Relaxed crystal structures

NaMnCrF6 (P321), relaxed in r2SCAN+U:
{"group": "P321", "cell": {"a": 8.988, "c": 4.983}, "sites": [["Na", "3e", 0.3699, 0, 0], ["Mn", "3f", 0.7014, 0, 0.5], ["Cr", "1a", 0, 0, 0], ["Cr", "2d", "1/3", "2/3", 0.4976], ["F", "6g", 0.097, 0.2011, 0.2214], ["F", "6g", 0.1305, 0.5911, 0.2858], ["F", "6g", 0.2248, 0.4595, 0.708]]}
